Relaxed crystal structures

BaMg2CoH8 (P-3m1), relaxed in r2SCAN+rVV10:
{"group": "P-3m1", "cell": {"a": 4.469, "c": 7.009}, "sites": [["Ba", "1a", 0, 0, 0], ["Mg", "2d", "1/3", "2/3", 0.3813], ["Co", "1b", 0, 0, 0.5], ["H", "2d", "1/3", "2/3", 0.114], ["H", "6i", 0.1607, 0.8393, 0.6331]]}

BaMgIn3 (I-4m2), relaxed in r2SCAN+rVV10:
{"group": "I-4m2", "cell": {"a": 4.801, "c": 12.58}, "sites": [["Ba", "2a", 0, 0, 0], ["Mg", "2c", 0, 0.5, 0.25], ["In", "2d", 0, 0.5, 0.75], ["In", "4e", 0, 0, 0.3864]]}

BaMg2IrH8 (P-3m1), relaxed in r2SCAN+rVV10:
{"group": "P-3m1", "cell": {"a": 4.579, "c": 7.311}, "sites": [["Ba", "1a", 0, 0, 0], ["Mg", "2d", "1/3", "2/3", 0.3677], ["Ir", "1b", 0, 0, 0.5], ["H", "2d", "1/3", "2/3", 0.1127], ["H", "6i", 0.1673, 0.8327, 0.6418]]}

BaMg2NiH8 (P-3m1), relaxed in r2SCAN+rVV10:
{"group": "P-3m1", "cell": {"a": 4.501, "c": 6.927}, "sites": [["Ba", "1a", 0, 0, 0], ["Mg", "2d", "1/3", "2/3", 0.3816], ["Ni", "1b", 0, 0, 0.5], ["H", "2d", "1/3", "2/3", 0.1126], ["H", "6i", 0.1664, 0.8336, 0.6365]]}

BaMg2PdH8 (P-3m1), relaxed in r2SCAN+rVV10:
{"group": "P-3m1", "cell": {"a": 4.624, "c": 7.064}, "sites": [["Ba", "1a", 0, 0, 0], ["Mg", "2d", "1/3", "2/3", 0.374], ["Pd", "1b", 0, 0, 0.5], ["H", "2d", "1/3", "2/3", 0.1099], ["H", "6i", 0.1777, 0.8223, 0.6444]]}

BaMg2NiH8 (P-3m1), relaxed in PBEsol:
{"group": "P-3m1", "cell": {"a": 4.469, "c": 6.907}, "sites": [["Ba", "1a", 0, 0, 0], ["Mg", "2d", "1/3", "2/3", 0.3774], ["Ni", "1b", 0, 0, 0.5], ["H", "2d", "1/3", "2/3", 0.1063], ["H", "6i", 0.1669, 0.8331, 0.6389]]}

BaMg2CoH8 (R-3m), relaxed in r2SCAN+rVV10:
{"group": "R-3m", "cell": {"a": 4.507, "c": 20.26}, "sites": [["Ba", "3a", 0, 0, 0], ["Co", "3b", 0, 0, 0.5], ["Mg", "6c", 0, 0, 0.2047], ["H", "6c", 0, 0, 0.2971], ["H", "18h", 0.1646, 0.8354, 0.5458]]}

BaMg2NiH8 (R-3m), relaxed in r2SCAN+rVV10:
{"group": "R-3m", "cell": {"a": 4.582, "c": 19.947}, "sites": [["Ba", "3a", 0, 0, 0], ["Ni", "3b", 0, 0, 0.5], ["Mg", "6c", 0, 0, 0.2041], ["H", "6c", 0, 0, 0.2971], ["H", "18h", 0.1693, 0.8307, 0.5467]]}

BaMg2RhH8 (R-3m), relaxed in r2SCAN+rVV10:
{"group": "R-3m", "cell": {"a": 4.632, "c": 20.538}, "sites": [["Ba", "3a", 0, 0, 0], ["Rh", "3b", 0, 0, 0.5], ["Mg", "6c", 0, 0, 0.2064], ["H", "6c", 0, 0, 0.2975], ["H", "18h", 0.1724, 0.8276, 0.5475]]}

BaMg2IrH8 (R-3m), relaxed in r2SCAN+rVV10:
{"group": "R-3m", "cell": {"a": 4.634, "c": 20.919}, "sites": [["Ba", "3a", 0, 0, 0], ["Ir", "3b", 0, 0, 0.5], ["Mg", "6c", 0, 0, 0.2074], ["H", "6c", 0, 0, 0.297], ["H", "18h", 0.171, 0.829, 0.5479]]}

BaMg2CoH7 (P3m1), relaxed in r2SCAN+rVV10:
{"group": "P3m1", "cell": {"a": 4.487, "c": 6.983}, "sites": [["Ba", "1a", 0, 0, 0], ["Co", "1a", 0, 0, 0.4965], ["Mg", "1b", "1/3", "2/3", 0.3771], ["Mg", "1c", "2/3", "1/3", 0.6116], ["H", "1b", "1/3", "2/3", 0.1081], ["H", "3d", 0.1587, 0.8413, 0.6323], ["H", "3d", 0.839, 0.161, 0.361]]}

BaMg2RhH8 (Pmmm), relaxed in PBEsol:
{"group": "Pmmm", "cell": {"a": 5.158, "b": 4.61, "c": 5.581}, "sites": [["Rh", "1a", 0, 0, 0], ["Ba", "1d", 0.5, 0, 0.5], ["Mg", "2r", 0, 0.5, 0.2463], ["H", "2q", 0, 0, 0.3051], ["H", "4y", 0.2446, 0.2417, 0], ["H", "2l", 0.252, 0.5, 0.5]]}

BaMg2CoH8 (Pmmm), relaxed in r2SCAN+rVV10:
{"group": "Pmmm", "cell": {"a": 5.202, "b": 4.477, "c": 5.473}, "sites": [["Co", "1a", 0, 0, 0], ["Ba", "1d", 0.5, 0, 0.5], ["Mg", "2r", 0, 0.5, 0.2421], ["H", "2q", 0, 0, 0.2876], ["H", "4y", 0.2236, 0.2329, 0], ["H", "2l", 0.2446, 0.5, 0.5]]}

BaMg2RhH8 (Pmmm), relaxed in r2SCAN+rVV10:
{"group": "Pmmm", "cell": {"a": 5.22, "b": 4.629, "c": 5.581}, "sites": [["Rh", "1a", 0, 0, 0], ["Ba", "1d", 0.5, 0, 0.5], ["Mg", "2r", 0, 0.5, 0.2459], ["H", "2q", 0, 0, 0.3044], ["H", "4y", 0.2382, 0.2453, 0], ["H", "2l", 0.2454, 0.5, 0.5]]}

BaMg2RhH8 (Pmmm), relaxed in r2SCAN:
{"group": "Pmmm", "cell": {"a": 5.271, "b": 4.638, "c": 5.604}, "sites": [["Rh", "1a", 0, 0, 0], ["Ba", "1d", 0.5, 0, 0.5], ["Mg", "2r", 0, 0.5, 0.2458], ["H", "2q", 0, 0, 0.3031], ["H", "4y", 0.235, 0.2457, 0], ["H", "2l", 0.2434, 0.5, 0.5]]}

BaMg2CoH8 (Pmmm), relaxed in r2SCAN:
{"group": "Pmmm", "cell": {"a": 5.252, "b": 4.482, "c": 5.496}, "sites": [["Co", "1a", 0, 0, 0], ["Ba", "1d", 0.5, 0, 0.5], ["Mg", "2r", 0, 0.5, 0.2421], ["H", "2q", 0, 0, 0.2864], ["H", "4y", 0.2207, 0.2334, 0], ["H", "2l", 0.2426, 0.5, 0.5]]}

BaMg2IrH8 (Pmmm), relaxed in r2SCAN:
{"group": "Pmmm", "cell": {"a": 5.297, "b": 4.623, "c": 5.698}, "sites": [["Ir", "1a", 0, 0, 0], ["Ba", "1d", 0.5, 0, 0.5], ["Mg", "2r", 0, 0.5, 0.2485], ["H", "2q", 0, 0, 0.2981], ["H", "4y", 0.2379, 0.2409, 0], ["H", "2l", 0.2418, 0.5, 0.5]]}
